Relaxed structures from a DFT study of CH2CHOH adsorbed on W(110)

They can include metastable forms and reference structures, such as a clean host or a free molecule. Learned potentials proposed many of the starting structures, and made any amorphous part.

A slab (C2H4OW64), relaxed in rev-vdW-DF2 with the first 32 atoms held:
71
Lattice="10.9878 0 0 -3.6626 10.3594 0 0 0 22.5" pbc="T T F"
W 0 0 6
W 2.747 0 6
W 5.494 0 6
W 8.241 0 6
W -0.916 2.59 6
W 1.831 2.59 6
W 4.578 2.59 6
W 7.325 2.59 6
W -1.831 5.18 6
W 0.916 5.18 6
W 3.663 5.18 6
W 6.41 5.18 6
W -2.747 7.769 6
W 0 7.769 6
W 2.747 7.769 6
W 5.494 7.769 6
W 0.916 1.295 8.243
W 3.663 1.295 8.243
W 6.41 1.295 8.243
W 9.156 1.295 8.243
W 0 3.885 8.243
W 2.747 3.885 8.243
W 5.494 3.885 8.243
W 8.241 3.885 8.243
W -0.916 6.475 8.243
W 1.831 6.475 8.243
W 4.578 6.475 8.243
W 7.325 6.475 8.243
W -1.831 9.064 8.243
W 0.916 9.064 8.243
W 3.663 9.064 8.243
W 6.41 9.064 8.243
W 2.748 0.001 10.495
W 10.985 0.002 10.487
W 1.83 2.591 10.488
W 4.573 2.571 10.469
W 7.324 2.589 10.499
W 10.061 2.598 10.492
W 0.918 5.182 10.482
W 3.673 5.178 10.494
W 6.416 5.172 10.489
W 9.146 5.184 10.507
W -2.738 7.789 10.464
W 0.005 7.767 10.49
W 2.753 7.767 10.489
W 5.503 7.762 10.496
W 1.834 10.356 10.492
W 4.578 10.357 10.485
W 2.733 3.886 12.644
W -0.889 6.483 12.648
W -1.836 9.053 12.645
W 0.914 1.291 12.655
W 3.665 1.291 12.651
W 6.407 1.288 12.654
W 9.154 1.29 12.658
W 8.307 3.839 12.748
W 0.013 3.902 12.66
W 5.496 3.866 12.659
W 1.852 6.466 12.664
W 4.57 6.486 12.684
W 7.331 6.476 12.737
W 0.92 9.061 12.66
W 3.669 9.057 12.66
W 6.411 9.062 12.656
C 5.86 5.444 14.378
H 5.598 4.346 14.657
C 7.302 5.685 14.752
O 7.956 4.37 14.927
H 5.143 6.047 14.983
H 8.879 4.543 15.214
H 7.479 6.298 15.646

A slab (C2H4OW64), relaxed in rev-vdW-DF2 with the first 32 atoms held:
71
Lattice="10.9878 0 0 -3.6626 10.3594 0 0 0 22.5" pbc="T T F"
W 0 0 6
W 2.747 0 6
W 5.494 0 6
W 8.241 0 6
W -0.916 2.59 6
W 1.831 2.59 6
W 4.578 2.59 6
W 7.325 2.59 6
W -1.831 5.18 6
W 0.916 5.18 6
W 3.663 5.18 6
W 6.41 5.18 6
W -2.747 7.769 6
W 0 7.769 6
W 2.747 7.769 6
W 5.494 7.769 6
W 0.916 1.295 8.243
W 3.663 1.295 8.243
W 6.41 1.295 8.243
W 9.156 1.295 8.243
W 0 3.885 8.243
W 2.747 3.885 8.243
W 5.494 3.885 8.243
W 8.241 3.885 8.243
W -0.916 6.475 8.243
W 1.831 6.475 8.243
W 4.578 6.475 8.243
W 7.325 6.475 8.243
W -1.831 9.064 8.243
W 0.916 9.064 8.243
W 3.663 9.064 8.243
W 6.41 9.064 8.243
W -0.002 0.008 10.485
W 2.751 0.001 10.494
W 5.498 0.001 10.488
W -0.914 2.591 10.487
W 1.834 2.592 10.494
W 4.582 2.586 10.495
W 7.332 2.584 10.477
W 0.91 5.181 10.488
W 3.652 5.181 10.481
W 6.399 5.163 10.472
W 9.143 5.192 10.498
W 0.004 7.765 10.482
W 2.75 7.766 10.483
W 5.508 7.758 10.504
W 8.237 7.776 10.496
W 4.591 10.35 10.489
W 5.504 3.848 12.633
W 8.253 3.873 12.649
W -1.792 9.085 12.618
W 3.656 9.055 12.644
W 0.927 1.306 12.663
W 3.662 1.295 12.668
W 6.42 1.291 12.657
W 9.166 1.294 12.653
W -0.001 3.887 12.66
W 2.739 3.883 12.651
W -0.891 6.485 12.664
W 1.831 6.476 12.659
W 4.562 6.49 12.67
W 0.928 9.065 12.658
W 6.39 9.097 12.725
W 7.33 6.447 12.765
C 5.86 6.221 14.59
H 4.863 6.738 14.784
C 7 7.12 14.825
O 6.583 8.532 14.899
H 5.896 5.28 15.154
H 7.34 9.06 15.228
H 7.69 6.885 15.642

A slab (C2H4OW64), relaxed in rev-vdW-DF2 with the first 32 atoms held:
71
Lattice="10.9878 0 0 -3.6626 10.3594 0 0 0 22.5" pbc="T T F"
W 0 0 6
W 2.747 0 6
W 5.494 0 6
W 8.241 0 6
W -0.916 2.59 6
W 1.831 2.59 6
W 4.578 2.59 6
W 7.325 2.59 6
W -1.831 5.18 6
W 0.916 5.18 6
W 3.663 5.18 6
W 6.41 5.18 6
W -2.747 7.769 6
W 0 7.769 6
W 2.747 7.769 6
W 5.494 7.769 6
W 0.916 1.295 8.243
W 3.663 1.295 8.243
W 6.41 1.295 8.243
W 9.156 1.295 8.243
W 0 3.885 8.243
W 2.747 3.885 8.243
W 5.494 3.885 8.243
W 8.241 3.885 8.243
W -0.916 6.475 8.243
W 1.831 6.475 8.243
W 4.578 6.475 8.243
W 7.325 6.475 8.243
W -1.831 9.064 8.243
W 0.916 9.064 8.243
W 3.663 9.064 8.243
W 6.41 9.064 8.243
W 0.001 0 10.492
W 5.488 0.004 10.488
W 8.242 0 10.483
W -0.917 2.592 10.483
W 1.835 2.584 10.491
W 4.567 2.583 10.487
W 7.313 2.605 10.497
W -1.826 5.176 10.489
W 0.92 5.176 10.483
W 3.679 5.17 10.497
W 6.419 5.184 10.478
W -2.746 7.77 10.495
W 0.003 7.767 10.489
W 2.747 7.768 10.482
W 5.492 7.772 10.489
W -0.914 10.35 10.484
W 0.898 1.29 12.638
W 6.443 1.277 12.633
W 4.587 6.502 12.64
W 7.332 6.468 12.645
W 3.686 1.258 12.713
W 9.159 1.294 12.658
W 0.007 3.882 12.656
W 2.742 3.91 12.664
W 8.254 3.883 12.659
W -0.904 6.473 12.657
W 1.839 6.474 12.654
W -1.834 9.056 12.656
W 0.918 9.058 12.655
W 3.663 9.065 12.66
W 6.412 9.062 12.662
W 5.505 3.878 12.806
C 3.936 3.259 14.535
O 3.654 1.855 14.861
H 3.039 3.856 14.877
C 5.23 3.784 14.996
H 4.393 1.485 15.387
H 5.87 3.082 15.546
H 5.181 4.758 15.495

A slab (C2H4OW64), relaxed in rev-vdW-DF2 with the first 32 atoms held:
71
Lattice="10.9878 0 0 -3.6626 10.3594 0 0 0 22.5" pbc="T T F"
W 0 0 6
W 2.747 0 6
W 5.494 0 6
W 8.241 0 6
W -0.916 2.59 6
W 1.831 2.59 6
W 4.578 2.59 6
W 7.325 2.59 6
W -1.831 5.18 6
W 0.916 5.18 6
W 3.663 5.18 6
W 6.41 5.18 6
W -2.747 7.769 6
W 0 7.769 6
W 2.747 7.769 6
W 5.494 7.769 6
W 0.916 1.295 8.243
W 3.663 1.295 8.243
W 6.41 1.295 8.243
W 9.156 1.295 8.243
W 0 3.885 8.243
W 2.747 3.885 8.243
W 5.494 3.885 8.243
W 8.241 3.885 8.243
W -0.916 6.475 8.243
W 1.831 6.475 8.243
W 4.578 6.475 8.243
W 7.325 6.475 8.243
W -1.831 9.064 8.243
W 0.916 9.064 8.243
W 3.663 9.064 8.243
W 6.41 9.064 8.243
W 0.004 0.001 10.49
W 5.5 0.002 10.489
W 8.255 0.006 10.475
W 1.833 2.584 10.489
W 4.572 2.592 10.48
W 7.323 2.598 10.489
W 10.071 2.59 10.493
W 0.916 5.165 10.478
W 3.655 5.181 10.487
W 6.405 5.183 10.488
W 9.153 5.184 10.494
W -0.002 7.767 10.501
W 2.736 7.778 10.496
W 5.487 7.778 10.489
W 8.235 7.774 10.482
W -0.901 10.349 10.502
W 6.407 1.347 12.617
W -0.963 6.467 12.633
W 0.915 1.294 12.657
W 3.672 1.303 12.656
W 9.159 1.292 12.656
W 0 3.877 12.653
W 2.748 3.89 12.658
W 5.489 3.897 12.662
W 8.239 3.882 12.662
W 1.841 6.456 12.671
W 4.578 6.472 12.651
W 7.312 6.476 12.661
W -1.85 9.058 12.656
W 3.647 9.063 12.696
W 6.402 9.061 12.657
W 0.925 9.039 12.772
C 1.401 7.785 14.62
H 3.42 8.572 14.636
C 2.303 8.945 14.616
H 1.957 6.797 14.746
H 6.082 0.383 15.345
H 0.572 7.801 15.336
O 2.056 9.873 15.618

A slab (C2H4OW64), relaxed in rev-vdW-DF2 with the first 32 atoms held:
71
Lattice="10.9878 0 0 -3.6626 10.3594 0 0 0 22.5" pbc="T T F"
W 0 0 6
W 2.747 0 6
W 5.494 0 6
W 8.241 0 6
W -0.916 2.59 6
W 1.831 2.59 6
W 4.578 2.59 6
W 7.325 2.59 6
W -1.831 5.18 6
W 0.916 5.18 6
W 3.663 5.18 6
W 6.41 5.18 6
W -2.747 7.769 6
W 0 7.769 6
W 2.747 7.769 6
W 5.494 7.769 6
W 0.916 1.295 8.243
W 3.663 1.295 8.243
W 6.41 1.295 8.243
W 9.156 1.295 8.243
W 0 3.885 8.243
W 2.747 3.885 8.243
W 5.494 3.885 8.243
W 8.241 3.885 8.243
W -0.916 6.475 8.243
W 1.831 6.475 8.243
W 4.578 6.475 8.243
W 7.325 6.475 8.243
W -1.831 9.064 8.243
W 0.916 9.064 8.243
W 3.663 9.064 8.243
W 6.41 9.064 8.243
W 2.747 0.002 10.492
W 5.49 0.003 10.489
W 8.243 0.001 10.495
W 1.83 2.593 10.501
W 4.567 2.595 10.5
W 7.321 2.591 10.488
W 10.063 2.565 10.462
W -1.823 5.179 10.488
W 0.914 5.183 10.486
W 3.658 5.182 10.501
W 6.413 5.179 10.482
W -2.733 7.762 10.495
W 0.007 7.765 10.499
W 2.755 7.791 10.466
W 5.503 7.769 10.489
W -3.657 10.354 10.491
W 9.157 1.282 12.646
W -0.026 3.852 12.63
W 8.215 3.879 12.642
W 4.616 6.484 12.64
W 3.656 9.052 12.648
W 0.924 1.294 12.66
W 3.663 1.304 12.672
W 6.407 1.289 12.66
W 2.812 3.889 12.732
W 5.502 3.898 12.67
W -0.925 6.484 12.733
W 1.863 6.461 12.69
W 7.341 6.464 12.656
W -1.821 9.067 12.66
W 0.923 9.061 12.657
W 6.418 9.065 12.66
C 0.455 5.273 14.358
H 0.07 4.202 14.628
C 1.917 5.359 14.606
H 2.342 4.321 14.819
O -0.49 6.157 15.021
H -0.018 6.987 15.252
H 2.292 5.996 15.421
